Relaxed point defects in Rb2MgO2 (Ibam)

Each is one defect in a periodic cell, named by the atoms that it adds and removes. Nearby atoms may have rearranged, and its site needn't be the most stable one. Unless it was free, the lattice is the bulk crystal's, which may come from another functional.

Rb in place of one O atom (Mg10O19Rb21, charge +2, atomic moments summing to 0.4 μB), loosely relaxed in r2SCAN:
50
Lattice="3.1458 -5.4833 8.2414 3.1458 5.4833 8.2414 -9.4375 -5.4833 2.7471" pbc="T T T"
Mg -0.055 -0.062 1.507
O 1.049 -1.004 2.785
Rb -2.204 -1.686 2.897
Rb -5.01 -3.33 3.254
Mg 0.028 0.008 4.178
Rb -0.909 -3.861 5.485
O -1.013 -1.037 5.502
O 1.042 1.003 5.55
O -4.033 -4.33 5.567
Rb -7.205 -3.695 5.683
Rb -3.951 -1.399 5.678
Mg -3.107 -5.474 6.898
Mg -0.02 -0.024 6.897
Rb -1.954 -2.059 8.086
Rb -7.346 -7.268 8.196
O -5.242 -0.885 8.179
O -1.081 0.99 8.235
Rb 2.126 1.67 8.217
O -4.279 -6.327 8.252
O -1.956 -4.635 8.272
Rb 0.834 -3.882 8.314
Rb -5.392 -3.762 8.292
O 0.959 -1.058 8.29
O 2.254 4.501 8.275
Mg -3.118 -5.485 9.625
Mg -0.043 0.018 9.645
Rb -3.212 0.212 9.648
Rb -5.553 -7.056 10.886
O -4.337 -4.629 10.939
Rb 2.211 -1.696 10.901
O -1.991 -6.295 11.04
O 2.12 -4.475 11.037
O -1.178 -0.875 11.034
O 1.029 0.996 10.994
Rb 3.895 1.601 11.008
Rb -0.904 -3.691 11.116
Rb -4.292 -2.12 11.253
Mg -3.225 -5.465 12.342
Mg 0.009 0.007 12.393
O -4.254 -6.502 13.698
O -2.352 -4.309 13.687
Rb 1.009 -3.789 13.703
Rb 3.822 -1.723 13.686
Rb -2.392 -1.352 13.676
O 0.98 -1.064 13.745
O 5.072 0.912 13.722
Mg -3.27 -5.45 15.048
Rb -1.195 -3.328 15.9
Rb 2.316 -1.721 16.595
Mg -3.322 -5.61 17.708

Mg in place of one O atom (Mg11O19Rb20, charge +2), relaxed in r2SCAN:
50
Lattice="3.1458 -5.4833 8.2414 3.1458 5.4833 8.2414 -9.4375 -5.4833 2.7471" pbc="T T T"
Mg 0.011 -0.075 1.489
Rb -2.22 -1.727 2.775
O 1.004 -1.041 2.868
Rb -5.345 -3.306 3.215
Mg -0.067 -0.009 4.192
Rb -0.972 -3.943 5.363
O -4.161 -4.308 5.549
O -1.072 -1.118 5.487
Rb 2.052 -1.732 5.572
Rb -3.879 -1.474 5.552
O 0.815 1.076 5.643
Rb -7.255 -3.772 5.778
Mg -3.208 -5.484 6.837
Mg -0.223 -0.048 6.91
Rb -2.015 -2.21 8.019
O -1.921 -4.775 8.155
Rb 0.891 -3.975 8.204
O 2.412 4.469 8.181
O -4.397 -6.199 8.259
Rb -5.351 -3.595 8.327
O 0.797 -1.037 8.304
O -1.533 0.781 8.287
Rb 2.199 1.577 8.266
O -4.604 -0.661 8.379
Mg -3.004 0.058 9.418
Mg -3.115 -5.478 9.598
Mg -0.224 0.003 9.612
O -1.664 -0.675 10.816
O 0.859 0.929 10.942
Rb -5.523 -7.05 10.968
O -1.911 -6.262 10.966
O -4.252 -4.623 10.997
O 2.085 -4.503 10.992
Rb -0.909 -3.617 10.994
Rb 2.208 -1.692 11.016
Rb 4.108 1.59 11.043
Rb -4.228 -2.046 11.244
Mg -0.25 0.061 12.325
Mg -3.072 -5.452 12.358
Rb 0.863 -3.826 13.638
O 0.733 -1.098 13.595
O -2.142 -4.299 13.678
O -3.944 -6.534 13.819
Rb 4.007 -1.576 13.803
Rb -2.471 -1.426 13.776
Mg -2.944 -5.407 15.112
Rb -1.053 -3.251 16.062
O -4.021 -4.565 16.508
Rb 2.232 -1.871 16.556
Mg -2.871 -5.403 17.862

Mg in place of one O atom (Mg11O19Rb20, charge -2, atomic moments summing to 0.9 μB), loosely relaxed in r2SCAN:
50
Lattice="3.1458 -5.4833 8.2414 3.1458 5.4833 8.2414 -9.4375 -5.4833 2.7471" pbc="T T T"
Mg -0.126 -0.108 1.5
Rb -4.94 -3.59 2.772
O 0.935 -1.186 2.849
Rb -2.263 -1.762 2.865
Mg 0.016 -0.124 4.21
O -3.999 -4.412 5.409
Rb -0.893 -3.784 5.387
Rb -3.998 -1.644 5.608
O -1.128 -1.049 5.576
O 1.063 0.877 5.576
Rb -6.902 -3.666 5.782
Mg -3.097 -5.404 6.837
Mg -0.052 -0.098 6.906
O -5.458 -1.189 8.077
O -4.186 -6.346 8.169
O -2.027 -4.475 8.197
Rb 0.749 -3.905 8.156
Rb 1.803 1.915 8.239
Rb -7.165 -7.476 8.325
O 0.861 -1.163 8.26
O -0.985 1.007 8.265
O 1.923 4.497 8.281
Rb -2.335 -1.702 8.366
Rb -5.382 -3.829 8.54
Mg -3.014 -5.534 9.59
Mg -0.015 -0.098 9.637
Rb 2.271 -2.01 10.734
Rb 3.967 1.589 10.828
Rb -5.81 -6.218 10.946
O -3.895 -4.384 10.934
O 1.17 0.848 10.925
Mg -5.016 -9.221 10.979
O -1.793 -6.338 10.961
Rb -0.868 -3.749 10.954
O -1.009 -1.043 11.042
O 1.944 -4.696 11.179
Rb -3.909 -1.708 11.186
Mg -3.019 -5.511 12.312
Mg 0.116 -0.091 12.343
Rb 3.87 -1.763 13.508
O -4.226 -6.396 13.617
Rb 0.916 -3.849 13.618
O 4.96 0.772 13.628
O -2.077 -4.467 13.765
Rb -2.237 -1.609 13.843
O 1.068 -1.065 13.776
Mg -3.237 -5.488 15.043
Rb -0.696 -3.694 16.263
Rb 2.237 -1.652 16.418
Mg -3.303 -5.659 17.744

Mg in place of one O atom (Mg11O19Rb20, charge +3, atomic moments summing to 0.4 μB), relaxed in r2SCAN:
50
Lattice="3.1458 -5.4833 8.2414 3.1458 5.4833 8.2414 -9.4375 -5.4833 2.7471" pbc="T T T"
Mg -0.07 -0.164 1.555
Rb -2.298 -1.749 2.869
O 1.018 -1.036 2.871
Rb -5.445 -3.322 3.218
Mg -0.071 -0.011 4.208
Rb -0.949 -3.959 5.356
O -4.18 -4.303 5.547
Rb 2.048 -1.734 5.545
O -1.069 -1.121 5.499
Rb -3.915 -1.484 5.612
O 0.832 1.078 5.63
Rb -7.289 -3.769 5.816
Mg -3.208 -5.489 6.834
Mg -0.194 -0.047 6.904
Rb -1.959 -2.249 7.992
O -1.912 -4.786 8.152
Rb 0.9 -3.961 8.21
Rb 2.186 1.617 8.231
O 2.451 4.484 8.185
O -4.393 -6.212 8.269
Rb -5.334 -3.613 8.322
O 0.824 -1.033 8.306
O -1.478 0.812 8.267
O -4.543 -0.622 8.481
Mg -2.873 -0.002 9.331
Mg -3.106 -5.479 9.596
Mg -0.176 0.031 9.609
O -1.664 -0.635 10.791
Rb -5.542 -6.998 10.955
O -1.929 -6.293 10.972
O -4.243 -4.598 10.993
O 2.079 -4.508 10.99
Rb -0.909 -3.623 11.004
Rb 2.173 -1.695 10.997
O 0.88 0.941 10.951
Rb 4.057 1.603 10.99
Rb -4.189 -2.022 11.234
Mg -0.247 0.087 12.327
Mg -3.071 -5.446 12.352
O 0.725 -1.094 13.584
O -2.138 -4.291 13.68
Rb 0.855 -3.827 13.651
O -3.961 -6.526 13.812
Rb 3.933 -1.587 13.753
Rb -2.445 -1.445 13.789
Mg -2.997 -5.359 15.07
Rb -1.04 -3.259 16.102
O -4.014 -4.566 16.524
Rb 2.266 -1.847 16.57
Mg -2.919 -5.488 17.808

Mg in place of one O atom (Mg11O19Rb20, charge -1, atomic moments summing to 1.5 μB), loosely relaxed in r2SCAN:
50
Lattice="3.1458 -5.4833 8.2414 3.1458 5.4833 8.2414 -9.4375 -5.4833 2.7471" pbc="T T T"
Mg -0.135 -0.081 1.53
Rb -4.949 -3.596 2.777
O 0.937 -1.167 2.833
Rb -2.266 -1.758 2.873
Mg 0.02 -0.117 4.218
O -4.033 -4.43 5.433
Rb -0.915 -3.796 5.406
Rb -4.001 -1.65 5.616
O -1.108 -1.047 5.586
O 1.098 0.87 5.574
Rb -6.911 -3.724 5.771
Mg -3.112 -5.433 6.847
Mg -0.024 -0.087 6.913
O -5.43 -1.148 8.118
O -4.189 -6.37 8.205
O -2.042 -4.464 8.193
Rb 0.735 -3.886 8.177
Rb -7.19 -7.476 8.268
O 0.894 -1.144 8.275
O -0.947 1.039 8.266
Rb 1.904 1.885 8.256
O 2.026 4.503 8.272
Rb -2.308 -1.69 8.361
Rb -5.375 -3.823 8.505
Mg -3.022 -5.497 9.587
Mg -0.006 -0.079 9.643
Rb 2.258 -1.974 10.765
Rb -5.782 -6.307 10.904
O -3.955 -4.384 10.945
O 1.16 0.866 10.945
Rb 3.971 1.577 10.864
Mg -5.015 -9.247 10.98
O -1.844 -6.347 10.951
Rb -0.879 -3.742 10.986
O -1.029 -1.028 11.034
Rb -4.009 -1.701 11.117
O 1.94 -4.678 11.188
Mg -3.033 -5.501 12.311
Mg 0.097 -0.087 12.354
Rb 3.873 -1.793 13.522
O -4.205 -6.45 13.599
Rb 0.927 -3.853 13.634
O 4.944 0.766 13.595
O -2.091 -4.472 13.76
Rb -2.261 -1.619 13.784
O 1.059 -1.074 13.777
Mg -3.234 -5.511 15.031
Rb -0.691 -3.69 16.239
Rb 2.292 -1.625 16.43
Mg -3.333 -5.611 17.708

Mg in place of one Rb atom (Mg11O20Rb19, charge +1), relaxed in r2SCAN:
50
Lattice="3.1458 -5.4833 8.2414 3.1458 5.4833 8.2414 -9.4375 -5.4833 2.7471" pbc="T T T"
Mg -0.155 0.064 1.36
O 0.873 -1.086 2.62
Rb -5.146 -3.836 2.666
Rb -2.199 -1.779 2.847
Mg 0.009 0.025 4.098
Rb -7.109 -3.976 5.226
O -4.242 -4.555 5.372
O 1.173 1.047 5.352
Rb -0.984 -3.879 5.605
Rb -4.005 -1.741 5.556
O -0.831 -1.033 5.61
Mg 0.311 0.086 6.818
Mg -3.436 -5.431 6.947
Rb -7.348 -7.338 7.861
Rb -5.621 -3.465 8.005
O 1.755 -0.737 8.047
Rb 0.992 -3.501 8.17
O -2.407 -4.41 8.296
Rb -2.193 -1.515 8.295
O -0.617 1.003 8.299
Rb 2.183 2.111 8.331
O -5.087 -0.8 8.38
O -4.735 -6.228 8.543
Mg 0.373 -0.036 9.646
Mg -3.269 -5.445 9.705
Mg -5.827 -6.037 10.208
Rb 2.811 -1.884 10.534
O -0.795 -1.118 10.85
O -2.125 -6.486 10.923
Rb -4.146 -1.747 10.948
O -5.386 -9.853 11.023
Rb -0.745 -3.926 11.008
Rb 4.014 1.511 11.032
O -4.585 -4.878 11.128
O 2.01 -4.5 11.056
O 1.286 0.841 11.146
Mg -3.216 -5.741 12.409
Mg 0.112 -0.195 12.397
Rb -2.202 -1.838 13.543
Rb 3.813 -1.654 13.632
O -2.151 -4.554 13.652
O 5.186 0.959 13.672
O -3.963 -6.741 13.93
Rb 0.848 -3.927 13.927
O 0.78 -1.15 14.028
Mg -3.052 -5.498 15.159
O 5.02 -0.773 16.436
Rb 2.253 -1.531 16.52
Rb -1.055 -3.505 16.773
Mg -3.227 -5.381 17.862
